Relaxed crystal structures

La12Cu6O25 (C2), relaxed in r2SCAN+U:
{"group": "C2", "cell": {"a": 12.164, "b": 12.92, "c": 7.717, "beta": 108.56}, "sites": [["La", "4c", 0.0035, 0, 0.2452], ["La", "4c", 0.0004, 0.7222, 0.7497], ["La", "4c", 0.1598, 0.2216, 0.5828], ["La", "4c", 0.1617, 0.2251, 0.0775], ["La", "4c", 0.1623, 0.5051, 0.5848], ["La", "4c", 0.1651, 0.5083, 0.0904], ["Cu", "4c", 0.0004, 0.3677, 0.7494], ["Cu", "4c", 0.1684, 0.8624, 0.5836], ["Cu", "4c", 0.1687, 0.8626, 0.084], ["O", "2a", 0, 0.3681, 0], ["O", "2a", 0, 0.6198, 0], ["O", "2a", 0, 0.853, 0], ["O", "2b", 0, 0.3518, 0.5], ["O", "2b", 0, 0.8655, 0.5], ["O", "4c", 0.0012, 0.1786, 0.7387], ["O", "4c", 0.0079, 0.5463, 0.3183], ["O", "4c", 0.1507, 0.0456, 0.0946], ["O", "4c", 0.1657, 0.8638, 0.8347], ["O", "4c", 0.165, 0.3672, 0.3333], ["O", "4c", 0.1656, 0.3805, 0.8362], ["O", "4c", 0.1685, 0.8535, 0.332], ["O", "4c", 0.1739, 0.6979, 0.5963], ["O", "4c", 0.1683, 0.0291, 0.571], ["O", "4c", 0.2271, 0.679, 0.1126]]}

NaCuO2 (Cmcm), relaxed in r2SCAN+U:
{"group": "Cmcm", "cell": {"a": 3.567, "b": 10.834, "c": 5.331}, "sites": [["Na", "4c", 0, 0.2884, 0.25], ["Cu", "4c", 0, 0.0031, 0.25], ["O", "8f", 0, 0.1142, -0.0062]]}

KCuO2 (C2/m), relaxed in r2SCAN+U:
{"group": "C2/m", "cell": {"a": 7.445, "b": 2.789, "c": 6.847, "beta": 124.27}, "sites": [["Cu", "2a", 0, 0, 0], ["K", "2d", 0, 0.5, 0.5], ["O", "4i", 0.3637, 0, 0.7908]]}

KCuO2 (Pmmm), relaxed in r2SCAN+U:
{"group": "Pmmm", "cell": {"a": 2.765, "b": 3.608, "c": 5.629}, "sites": [["K", "1a", 0, 0, 0], ["Cu", "1g", 0, 0.5, 0.5], ["O", "2t", 0.5, 0.5, 0.2848]]}

KCuO2 (Pmmm), relaxed in HSE06:
{"group": "Pmmm", "cell": {"a": 2.751, "b": 3.67, "c": 5.674}, "sites": [["K", "1a", 0, 0, 0], ["Cu", "1g", 0, 0.5, 0.5], ["O", "2t", 0.5, 0.5, 0.2883]]}

RbCuO2 (Pmmm), relaxed in r2SCAN+U:
{"group": "Pmmm", "cell": {"a": 2.846, "b": 3.831, "c": 5.764}, "sites": [["Rb", "1a", 0, 0, 0], ["Cu", "1g", 0, 0.5, 0.5], ["O", "2t", 0.5, 0.5, 0.2933]]}

K2CuO2 (Immm), relaxed in r2SCAN+U:
{"group": "Immm", "cell": {"a": 8.397, "b": 6.045, "c": 3.003}, "sites": [["Cu", "2a", 0, 0, 0], ["K", "4f", 0.1744, 0.5, 0], ["O", "4h", 0, 0.2144, 0.5]]}

KCuO2 (P4/mbm), relaxed in r2SCAN+U:
{"group": "P4/mbm", "cell": {"a": 6.352, "c": 2.764}, "sites": [["K", "2a", 0, 0, 0], ["Cu", "2d", 0, 0.5, 0], ["O", "4h", 0.1352, 0.6352, 0.5]]}
